Relaxed structures from a DFT study of these cases:
- interstitial C in Cu (Fm-3m)
- a neutral Cu vacancy in Cu (Fm-3m)
- C trapped at a vacancy in Cu (Fm-3m)
- C migration by the interstitial mechanism in Cu (Fm-3m)

They can include metastable forms, forms that only their symmetry keeps from distorting, and reference structures, such as a clean host or a free molecule. Many lattices were held, and may come from another functional. Learned potentials proposed many of the starting structures, and made any amorphous part.

A supercell (1 C and 108 Cu atoms), relaxed in r2SCAN:
109
Lattice="0 0 10.7382 10.7382 0 0 0 10.7382 0" pbc="T T T"
C 1.789 1.787 1.787
Cu 3.701 1.79 1.788
Cu 7.166 1.792 1.791
Cu 10.616 1.789 1.79
Cu 5.397 3.601 1.791
Cu 8.929 3.603 1.79
Cu 1.791 3.698 1.789
Cu 3.599 5.397 1.791
Cu 7.161 5.381 1.791
Cu 10.718 5.398 1.791
Cu 1.791 7.167 1.792
Cu 5.381 7.161 1.791
Cu 8.937 7.161 1.791
Cu 3.603 8.929 1.792
Cu 7.161 8.937 1.791
Cu 10.713 8.927 1.792
Cu 1.79 10.615 1.791
Cu 5.399 10.717 1.791
Cu 8.925 10.714 1.791
Cu 5.397 1.791 3.6
Cu 8.928 1.791 3.603
Cu 3.599 3.598 3.6
Cu 7.163 3.591 3.591
Cu 10.717 3.602 3.603
Cu 1.79 5.396 3.6
Cu 5.377 5.377 3.584
Cu 8.941 5.379 3.585
Cu 3.59 7.163 3.592
Cu 7.159 7.159 3.587
Cu 10.723 7.162 3.593
Cu 1.79 8.929 3.604
Cu 5.379 8.941 3.585
Cu 8.938 8.938 3.586
Cu 3.603 10.718 3.603
Cu 7.162 10.724 3.593
Cu 10.712 10.713 3.606
Cu 1.787 1.787 3.698
Cu 3.598 1.79 5.397
Cu 7.161 1.791 5.383
Cu 10.716 1.789 5.4
Cu 1.789 3.598 5.397
Cu 5.377 3.583 5.378
Cu 8.941 3.584 5.38
Cu 3.582 5.377 5.378
Cu 7.159 5.375 5.376
Cu 10.731 5.378 5.38
Cu 1.789 7.161 5.382
Cu 5.374 7.159 5.376
Cu 8.939 7.158 5.377
Cu 3.584 8.941 5.38
Cu 7.158 8.94 5.377
Cu 10.728 8.939 5.383
Cu 1.789 10.716 5.399
Cu 5.379 10.732 5.38
Cu 8.938 10.729 5.383
Cu 1.79 1.79 7.167
Cu 5.381 1.79 7.161
Cu 8.937 1.79 7.163
Cu 3.59 3.59 7.162
Cu 7.16 3.586 7.16
Cu 10.724 3.591 7.164
Cu 1.79 5.381 7.161
Cu 5.374 5.375 7.159
Cu 8.94 5.376 7.16
Cu 3.585 7.16 7.159
Cu 7.157 7.157 7.159
Cu 10.727 7.159 7.16
Cu 1.789 8.937 7.162
Cu 5.376 8.94 7.159
Cu 8.938 8.938 7.161
Cu 3.591 10.723 7.163
Cu 7.159 10.728 7.16
Cu 10.722 10.722 7.164
Cu 3.603 1.79 8.928
Cu 7.161 1.791 8.937
Cu 10.715 1.79 8.928
Cu 1.791 3.602 8.929
Cu 5.379 3.585 8.94
Cu 8.94 3.586 8.94
Cu 3.584 5.38 8.94
Cu 7.159 5.376 8.94
Cu 10.731 5.381 8.941
Cu 1.79 7.162 8.937
Cu 5.376 7.159 8.94
Cu 8.939 7.159 8.94
Cu 3.585 8.939 8.939
Cu 7.159 8.938 8.94
Cu 10.728 8.937 8.939
Cu 1.79 10.713 8.927
Cu 5.381 10.73 8.94
Cu 8.937 10.729 8.939
Cu 1.792 1.789 10.615
Cu 5.399 1.791 10.716
Cu 8.926 1.791 10.715
Cu 3.603 3.603 10.715
Cu 7.163 3.593 10.724
Cu 10.715 3.604 10.715
Cu 1.791 5.399 10.717
Cu 5.379 5.38 10.732
Cu 8.941 5.381 10.731
Cu 3.592 7.163 10.725
Cu 7.16 7.159 10.729
Cu 10.723 7.163 10.724
Cu 1.79 8.926 10.715
Cu 5.381 8.939 10.731
Cu 8.937 8.938 10.73
Cu 3.606 10.713 10.714
Cu 7.163 10.723 10.723
Cu 10.712 10.712 10.713

A supercell (1 C and 107 Cu atoms), relaxed in r2SCAN:
108
Lattice="0 0 10.7382 10.7382 0 0 0 10.7382 0" pbc="T T T"
C 9.206 -0.001 0
Cu 1.787 1.777 0.001
Cu 5.372 1.792 0
Cu 8.971 1.879 0
Cu 0.027 3.594 0
Cu 3.578 3.575 0
Cu 7.148 3.595 0.001
Cu 1.803 5.368 0
Cu 5.356 5.368 0
Cu 8.952 5.367 0.001
Cu 0.026 7.141 0.001
Cu 7.149 7.141 0.001
Cu 3.578 7.162 0
Cu 5.373 8.944 0
Cu 8.972 8.857 0.002
Cu 1.787 8.959 0
Cu 3.577 10.737 0
Cu 7.147 10.737 0.001
Cu 1.787 -0.001 1.779
Cu 5.372 0 1.793
Cu 0.018 1.787 1.788
Cu 3.574 1.789 1.791
Cu 7.15 1.804 1.807
Cu 1.792 3.572 1.789
Cu 5.36 3.578 1.793
Cu 8.951 3.594 1.803
Cu 0.017 5.367 1.799
Cu 3.574 5.368 1.794
Cu 7.148 5.368 1.799
Cu 8.951 7.141 1.803
Cu 1.792 7.165 1.789
Cu 5.36 7.159 1.792
Cu 3.574 8.947 1.79
Cu 7.152 8.932 1.806
Cu 0.018 8.951 1.788
Cu 8.973 0.001 1.881
Cu 0.026 -0.001 3.596
Cu 3.578 -0.001 3.576
Cu 7.149 -0.001 3.597
Cu 1.792 1.788 3.573
Cu 5.359 1.791 3.58
Cu 8.951 1.802 3.597
Cu 0.004 3.58 3.582
Cu 3.574 3.578 3.579
Cu 7.156 3.582 3.584
Cu 1.795 5.368 3.58
Cu 5.359 5.368 3.582
Cu 8.949 5.368 3.584
Cu 0.004 7.156 3.581
Cu 3.574 7.159 3.579
Cu 7.156 7.154 3.584
Cu 1.792 8.949 3.572
Cu 5.359 8.946 3.579
Cu 8.951 8.935 3.595
Cu 1.803 -0.001 5.37
Cu 5.356 -0.001 5.37
Cu 8.952 -0.001 5.37
Cu 0.017 1.798 5.37
Cu 3.573 1.793 5.37
Cu 7.148 1.798 5.37
Cu 1.795 3.579 5.37
Cu 5.359 3.581 5.37
Cu 8.949 3.583 5.37
Cu 0.009 5.368 5.37
Cu 3.575 5.369 5.37
Cu 7.149 5.368 5.37
Cu 1.795 7.158 5.369
Cu 5.359 7.156 5.369
Cu 8.95 7.154 5.369
Cu 0.017 8.939 5.369
Cu 3.573 8.944 5.37
Cu 7.149 8.939 5.369
Cu 7.149 -0.001 7.143
Cu 8.951 1.802 7.144
Cu 8.951 8.935 7.143
Cu 0.026 10.737 7.144
Cu 3.578 -0.001 7.163
Cu 1.792 1.788 7.167
Cu 5.36 1.791 7.16
Cu 0.004 3.58 7.158
Cu 3.574 3.578 7.16
Cu 7.156 3.583 7.156
Cu 1.795 5.369 7.159
Cu 5.359 5.369 7.157
Cu 8.95 5.368 7.155
Cu 0.004 7.157 7.158
Cu 3.574 7.159 7.16
Cu 7.157 7.154 7.155
Cu 1.792 8.949 7.166
Cu 5.361 8.946 7.159
Cu 8.972 -0.001 8.859
Cu 3.574 1.789 8.949
Cu 7.151 1.805 8.934
Cu 5.359 3.579 8.947
Cu 8.951 3.594 8.936
Cu 0.017 5.368 8.94
Cu 3.573 5.369 8.945
Cu 7.148 5.368 8.941
Cu 8.951 7.142 8.936
Cu 5.36 7.158 8.947
Cu 3.575 8.947 8.948
Cu 7.152 8.932 8.932
Cu 5.373 10.737 8.946
Cu 0.018 1.786 8.952
Cu 1.792 3.572 8.95
Cu 1.792 7.165 8.95
Cu 0.017 8.95 8.952
Cu 1.787 10.737 8.96

A supercell (1 C and 107 Cu atoms), relaxed in r2SCAN:
108
Lattice="0 0 10.7382 10.7382 0 0 0 10.7382 0" pbc="T T T"
C 1.757 1.757 1.757
Cu 3.68 1.791 1.79
Cu 7.165 1.784 1.784
Cu 10.601 1.771 1.773
Cu 5.393 3.595 1.788
Cu 8.927 3.59 1.785
Cu 1.789 3.68 1.79
Cu 3.594 5.394 1.788
Cu 7.162 5.379 1.787
Cu 10.716 5.389 1.785
Cu 1.783 7.166 1.784
Cu 5.379 7.162 1.786
Cu 8.939 7.165 1.782
Cu 3.59 8.927 1.785
Cu 7.163 8.94 1.782
Cu 10.71 8.932 1.772
Cu 1.772 10.601 1.772
Cu 5.387 10.716 1.786
Cu 8.931 10.711 1.773
Cu 5.393 1.788 3.595
Cu 8.926 1.785 3.591
Cu 3.599 3.601 3.601
Cu 7.16 3.587 3.587
Cu 10.714 3.599 3.599
Cu 1.787 5.394 3.595
Cu 5.377 5.378 3.582
Cu 8.939 5.377 3.58
Cu 3.586 7.161 3.587
Cu 7.16 7.16 3.582
Cu 10.722 7.159 3.588
Cu 1.784 8.927 3.591
Cu 5.377 8.939 3.58
Cu 8.94 8.941 3.574
Cu 3.598 10.714 3.599
Cu 7.158 10.722 3.588
Cu 10.712 10.712 3.586
Cu 1.79 1.79 3.68
Cu 3.594 1.788 5.394
Cu 7.161 1.786 5.38
Cu 10.716 1.785 5.388
Cu 1.788 3.595 5.394
Cu 5.377 3.582 5.378
Cu 8.939 3.579 5.378
Cu 3.581 5.378 5.378
Cu 7.159 5.375 5.375
Cu 10.729 5.376 5.377
Cu 1.785 7.162 5.38
Cu 5.374 7.16 5.375
Cu 8.941 7.161 5.375
Cu 3.579 8.94 5.378
Cu 7.161 8.941 5.376
Cu 10.727 8.942 5.374
Cu 1.784 10.716 5.389
Cu 5.376 10.73 5.377
Cu 8.941 10.728 5.374
Cu 1.783 1.783 7.166
Cu 5.378 1.786 7.162
Cu 8.939 1.782 7.164
Cu 3.585 3.587 7.162
Cu 7.16 3.582 7.161
Cu 10.722 3.587 7.159
Cu 1.785 5.379 7.163
Cu 5.374 5.374 7.16
Cu 8.941 5.375 7.162
Cu 3.581 7.16 7.161
Cu 7.161 7.161 7.162
Cu 10.725 7.16 7.161
Cu 1.781 8.94 7.165
Cu 5.374 8.941 7.162
Cu 8.944 8.945 7.167
Cu 3.587 10.722 7.159
Cu 7.16 10.726 7.161
Cu 10.72 10.721 7.165
Cu 3.589 1.784 8.927
Cu 7.164 1.782 8.94
Cu 10.71 1.771 8.932
Cu 1.783 3.59 8.927
Cu 5.376 3.579 8.94
Cu 8.94 3.574 8.942
Cu 3.578 5.377 8.94
Cu 7.161 5.375 8.942
Cu 10.727 5.374 8.942
Cu 1.781 7.165 8.94
Cu 5.374 7.161 8.942
Cu 8.944 7.166 8.945
Cu 3.574 8.941 8.941
Cu 7.166 8.945 8.945
Cu 1.771 10.71 8.932
Cu 5.373 10.728 8.941
Cu 10.728 8.96 8.96
Cu 8.958 10.729 8.96
Cu 1.769 1.77 10.601
Cu 5.388 1.785 10.716
Cu 8.931 1.772 10.712
Cu 3.597 3.598 10.714
Cu 7.158 3.587 10.723
Cu 10.712 3.585 10.713
Cu 1.784 5.389 10.716
Cu 5.375 5.376 10.73
Cu 8.941 5.374 10.729
Cu 3.587 7.159 10.723
Cu 7.16 7.16 10.727
Cu 10.72 7.165 10.721
Cu 1.771 8.932 10.711
Cu 5.373 8.941 10.728
Cu 8.958 8.959 10.73
Cu 3.585 10.712 10.712
Cu 7.163 10.721 10.721
